Relaxed structures: P63mc BeO(10-10) on P42/mnm TiO2(110)

5 cells of BeO(10-10) on 3 of TiO2(110), with [2-42-3] along [1-11]; the film is strained by +3.1% and −4.9% in the plane and +0.5% along its normal. The learned potential PET-MAD placed the film on the substrate, for up to three pairs of terminations. DFT then relaxed up to 6 Å on each side of the interface, with the rest of the substrate held and the rest of the film rigid, and the same atoms of each slab alone.

The interface (70 Be, 142 O and 36 Ti atoms), relaxed in r2SCAN+rVV10:
248
Lattice="2.9574 6.4877 0 -5.9148 6.4877 0 0 0 50.4" pbc="T T F"
O -5.905 6.484 7.579
O -2.947 6.484 7.579
O 0.01 6.484 7.579
Ti -4.418 6.491 8.641
Ti -1.461 6.491 8.641
Ti 1.497 6.491 8.641
O -1.474 2.026 8.707
O -1.473 4.46 8.713
O 1.485 4.46 8.713
O -4.431 8.514 8.707
O -1.474 8.514 8.707
O -1.473 10.948 8.713
Ti -2.954 3.245 9.034
Ti 0.004 3.245 9.034
Ti -2.954 9.732 9.034
O 0 0.003 10.117
O -2.957 6.491 10.117
O 0 6.491 10.117
O 0 3.242 10.832
O -2.957 9.73 10.832
O 0 9.73 10.832
Ti -5.903 6.487 11.969
Ti -2.946 6.487 11.969
Ti 0.012 6.487 11.969
O -4.437 5.187 12.078
O -1.48 5.187 12.078
O 1.478 5.187 12.078
O -4.437 7.786 12.079
O -1.479 7.786 12.079
O 1.478 7.786 12.079
Ti -1.479 3.243 12.19
Ti 1.478 3.243 12.19
Ti -1.479 9.731 12.19
O -2.957 3.244 13.366
O 0 3.244 13.366
O -2.957 9.732 13.366
O 0 0 14.07
O -2.957 6.488 14.07
O 0 6.488 14.07
O -1.479 1.974 15.34
Ti -2.957 3.244 15.34
Ti 0 3.244 15.34
O -1.479 4.514 15.34
O 1.479 4.514 15.34
Ti -4.436 6.488 15.34
Ti -1.479 6.488 15.34
Ti 1.479 6.488 15.34
O -4.436 8.462 15.34
O -1.479 8.462 15.34
Ti -2.957 9.732 15.34
O -1.479 11.001 15.34
O 0 0 16.61
O -2.957 6.488 16.61
O 0 6.488 16.61
O -2.957 3.244 17.314
O 0 3.244 17.314
O -2.957 9.732 17.314
Ti 0 0 18.583
Ti -1.479 3.244 18.583
Ti 1.479 3.244 18.583
O -4.436 5.218 18.583
O -1.479 5.218 18.583
O 1.479 5.218 18.583
Ti -2.957 6.488 18.583
Ti 0 6.488 18.583
O -4.436 7.758 18.583
O -1.479 7.758 18.583
O 1.479 7.758 18.583
Ti -1.479 9.732 18.583
O -2.957 3.244 19.853
O 0 3.244 19.853
O -2.957 9.732 19.853
O 0 0 20.557
O -2.957 6.488 20.557
O 0 6.488 20.557
Ti -4.443 6.431 21.742
Ti -1.47 6.415 21.74
O -1.481 1.946 21.826
Ti -0.018 3.152 21.795
O -1.488 4.542 21.829
O 1.473 4.541 21.792
Ti 1.478 6.39 21.775
O -4.443 8.422 21.822
O -1.466 11.023 21.843
O -1.479 8.435 21.854
Ti -2.94 9.686 21.961
Ti -0.017 9.68 22.024
O -2.953 6.49 23.104
O 0.014 6.507 23.13
O -2.958 12.936 23.139
O 0.001 3.272 23.68
O -2.982 9.778 23.771
O 0.001 9.695 23.854
Ti -2.94 6.502 24.897
Ti 1.457 3.263 25.032
Ti 0.004 6.544 24.952
Ti -2.925 12.926 24.966
Ti -1.399 3.248 25.074
O -1.451 5.322 25.138
O -4.435 7.67 25.128
O -4.387 5.188 25.301
O 1.473 5.277 25.264
O 1.517 7.715 25.26
O -1.465 7.807 25.294
Ti -1.407 9.739 25.862
O 0.035 3.243 26.113
O -3.201 9.557 26.406
O -2.637 3.462 26.514
Be -3.147 9.222 28.023
O -1.588 9.645 28.015
O -2.287 12.225 28.027
Be -1.981 3.926 28.061
O -1.051 7.033 28.056
O 0.093 1.826 28.151
O -0.524 4.448 28.162
Be 2.221 5.266 28.325
Be -2.459 6.584 28.356
Be 1.647 7.872 28.371
Be -4.974 7.176 28.745
Be 0.311 3.291 28.775
O -2.845 5.126 28.8
Be -0.269 5.852 28.781
O 1.298 6.397 28.837
O -3.411 7.73 28.761
Be -0.816 8.457 28.782
O -4.007 10.3 28.835
Be -1.426 11.109 28.759
O -2.245 2.496 28.885
Be -1.71 2.669 30.431
O -0.162 3.151 30.419
Be -2.302 5.234 30.411
O -0.762 5.757 30.406
O -5.481 7.029 30.392
Be -2.909 7.863 30.399
O -1.357 8.346 30.371
Be -3.494 10.42 30.41
O -1.937 10.932 30.362
Be 1.838 6.541 30.451
Be 0.636 1.991 31.167
O -2.539 3.811 31.19
Be 0.044 4.588 31.169
O 1.615 5.097 31.186
Be -4.679 5.885 31.164
O -3.12 6.405 31.167
Be -0.551 7.188 31.169
O 1.017 7.697 31.194
O -3.713 8.992 31.184
Be -1.139 9.782 31.159
O 0.133 1.856 32.724
Be -2.016 3.948 32.737
O -0.458 4.45 32.724
Be 2.124 5.246 32.737
O -5.19 5.748 32.724
Be -2.607 6.543 32.737
O -1.05 7.046 32.724
Be 1.533 7.841 32.737
Be -3.199 9.138 32.737
O -1.641 9.641 32.724
O -2.232 2.504 33.529
Be 0.35 3.3 33.515
O -2.824 5.099 33.529
Be -0.241 5.895 33.515
O 1.317 6.397 33.529
Be -4.973 7.192 33.515
O -3.415 7.694 33.529
Be -0.833 8.49 33.515
O -4.007 10.289 33.529
Be -1.424 11.085 33.515
Be -1.72 2.651 35.078
O -0.162 3.153 35.065
Be -2.312 5.246 35.078
O -0.754 5.748 35.065
Be 1.829 6.543 35.078
O -5.486 7.046 35.065
Be -2.903 7.841 35.078
O -1.345 8.343 35.065
Be -3.495 10.436 35.078
O -1.937 10.938 35.065
Be 0.646 2.002 35.856
O -2.528 3.802 35.87
Be 0.055 4.597 35.856
O 1.613 5.099 35.87
Be -4.677 5.894 35.856
O -3.119 6.397 35.87
Be -0.537 7.192 35.856
O 1.021 7.694 35.87
O -3.711 8.992 35.87
Be -1.129 9.787 35.856
O 0.133 1.856 37.405
Be -2.016 3.948 37.419
O -0.458 4.45 37.405
Be 2.124 5.246 37.419
O -5.19 5.748 37.405
Be -2.607 6.543 37.419
O -1.05 7.046 37.405
Be 1.533 7.841 37.419
Be -3.199 9.138 37.419
O -1.641 9.641 37.405
O -2.232 2.504 38.211
Be 0.35 3.3 38.197
O -2.824 5.099 38.211
Be -0.241 5.895 38.197
O 1.317 6.397 38.211
Be -4.973 7.192 38.197
O -3.415 7.694 38.211
Be -0.833 8.49 38.197
O -4.007 10.289 38.211
Be -1.424 11.085 38.197
O -0.167 3.157 39.744
O -0.759 5.752 39.744
O -5.49 7.05 39.744
O -1.35 8.347 39.744
O -1.942 10.942 39.744
Be -1.73 2.643 39.768
Be -2.321 5.238 39.768
Be 1.819 6.536 39.768
Be -2.913 7.833 39.768
Be -3.504 10.428 39.768
Be 0.657 2.005 40.489
O -2.532 3.799 40.538
Be 0.065 4.6 40.489
O 1.608 5.097 40.538
Be -4.667 5.898 40.489
O -3.124 6.394 40.538
Be -0.526 7.196 40.489
O 1.017 7.692 40.538
O -3.715 8.989 40.538
Be -1.118 9.791 40.489
O 0.125 1.869 42.101
O -0.466 4.464 42.101
O -5.198 5.762 42.101
O -1.058 7.059 42.101
O -1.649 9.655 42.101
Be -2.026 3.932 42.189
Be 2.114 5.229 42.189
Be -2.618 6.527 42.189
Be 1.523 7.824 42.189
Be -3.209 9.122 42.189
Be 0.485 3.337 42.599
Be -0.107 5.932 42.599
Be -4.839 7.229 42.599
Be -0.698 8.527 42.599
Be -1.29 11.122 42.599
O -2.253 2.496 42.847
O -2.845 5.091 42.847
O 1.296 6.389 42.847
O -3.436 7.686 42.847
O -4.028 10.281 42.847

The strained slab of P63mc BeO(10-10) alone (70 Be and 70 O atoms), relaxed in r2SCAN+rVV10:
140
Lattice="2.9574 6.4877 0 -5.9148 6.4877 0 0 0 28" pbc="T T F"
O 0.12 1.847 6.609
O -0.472 4.441 6.609
O -5.204 5.739 6.609
O -1.063 7.037 6.608
O -1.655 9.632 6.609
Be -1.874 3.986 6.845
Be 2.266 5.284 6.845
Be -2.466 6.581 6.845
Be 1.675 7.879 6.845
Be -3.057 9.176 6.845
O -2.229 2.519 7.349
Be 0.348 3.282 7.26
O -2.821 5.114 7.349
Be -0.243 5.877 7.259
O 1.32 6.412 7.349
Be -4.975 7.175 7.26
O -3.412 7.709 7.349
Be -0.835 8.472 7.26
O -4.004 10.304 7.349
Be -1.426 11.067 7.26
O -0.159 3.152 8.924
O -0.751 5.747 8.923
O -5.483 7.044 8.923
O -1.342 8.341 8.924
O -1.934 10.937 8.924
Be -1.704 2.655 8.967
Be -2.296 5.25 8.967
Be 1.845 6.548 8.967
Be -2.887 7.845 8.967
Be -3.479 10.44 8.967
Be 0.64 1.994 9.693
O -2.525 3.807 9.717
Be 0.048 4.589 9.693
O 1.615 5.105 9.717
Be -4.684 5.886 9.693
O -3.117 6.402 9.717
Be -0.543 7.184 9.693
O 1.024 7.7 9.717
O -3.708 8.997 9.717
Be -1.135 9.779 9.693
O 0.139 1.856 11.257
Be -2.01 3.949 11.27
O -0.452 4.451 11.257
Be 2.13 5.246 11.27
O -5.184 5.749 11.257
Be -2.602 6.544 11.27
O -1.044 7.046 11.257
Be 1.539 7.841 11.27
Be -3.193 9.139 11.27
O -1.635 9.641 11.257
Be 0.356 3.3 12.049
Be -0.235 5.895 12.049
Be -4.967 7.193 12.049
Be -0.827 8.49 12.049
Be -1.419 11.085 12.049
O -2.226 2.505 12.062
O -2.818 5.1 12.062
O 1.323 6.397 12.062
O -3.409 7.695 12.062
O -4.001 10.29 12.062
Be -1.714 2.651 13.611
O -0.157 3.154 13.597
Be -2.306 5.246 13.611
O -0.748 5.749 13.597
Be 1.835 6.544 13.611
O -5.48 7.046 13.597
Be -2.897 7.841 13.611
O -1.34 8.344 13.597
Be -3.489 10.436 13.611
O -1.931 10.939 13.597
Be 0.652 2.002 14.389
O -2.522 3.802 14.403
Be 0.06 4.598 14.389
O 1.618 5.1 14.403
Be -4.672 5.895 14.389
O -3.114 6.397 14.403
Be -0.531 7.193 14.389
O 1.027 7.695 14.403
O -3.705 8.992 14.403
Be -1.123 9.788 14.389
O 0.139 1.856 15.938
O -0.452 4.451 15.938
O -5.184 5.749 15.938
O -1.044 7.046 15.938
O -1.635 9.641 15.938
Be -2.01 3.949 15.952
Be 2.13 5.246 15.952
Be -2.602 6.544 15.952
Be 1.539 7.841 15.952
Be -3.193 9.139 15.952
O -2.226 2.505 16.744
Be 0.356 3.3 16.73
O -2.818 5.1 16.744
Be -0.235 5.895 16.73
O 1.323 6.397 16.744
Be -4.967 7.193 16.73
O -3.409 7.695 16.744
Be -0.827 8.49 16.73
O -4.001 10.29 16.744
Be -1.419 11.085 16.73
Be -1.724 2.644 18.301
O -0.161 3.158 18.277
Be -2.315 5.239 18.301
O -0.753 5.753 18.277
Be 1.825 6.536 18.301
O -5.485 7.05 18.277
Be -2.907 7.834 18.301
O -1.344 8.348 18.277
Be -3.498 10.429 18.301
O -1.936 10.943 18.277
Be 0.663 2.006 19.022
Be 0.071 4.601 19.022
Be -4.661 5.899 19.022
Be -0.52 7.196 19.022
Be -1.112 9.791 19.022
O -2.527 3.8 19.071
O 1.614 5.098 19.071
O -3.118 6.395 19.071
O 1.022 7.693 19.071
O -3.709 8.99 19.071
O 0.131 1.87 20.634
O -0.46 4.465 20.634
O -5.192 5.763 20.634
O -1.052 7.06 20.634
O -1.643 9.655 20.634
Be -2.021 3.932 20.722
Be 2.12 5.23 20.722
Be -2.612 6.527 20.722
Be 1.528 7.825 20.722
Be -3.204 9.123 20.722
Be 0.49 3.337 21.132
Be -0.101 5.932 21.132
Be -4.833 7.23 21.132
Be -0.693 8.527 21.132
Be -1.284 11.122 21.132
O -2.248 2.497 21.38
O -2.839 5.092 21.38
O 1.301 6.389 21.38
O -3.431 7.687 21.38
O -4.022 10.282 21.38
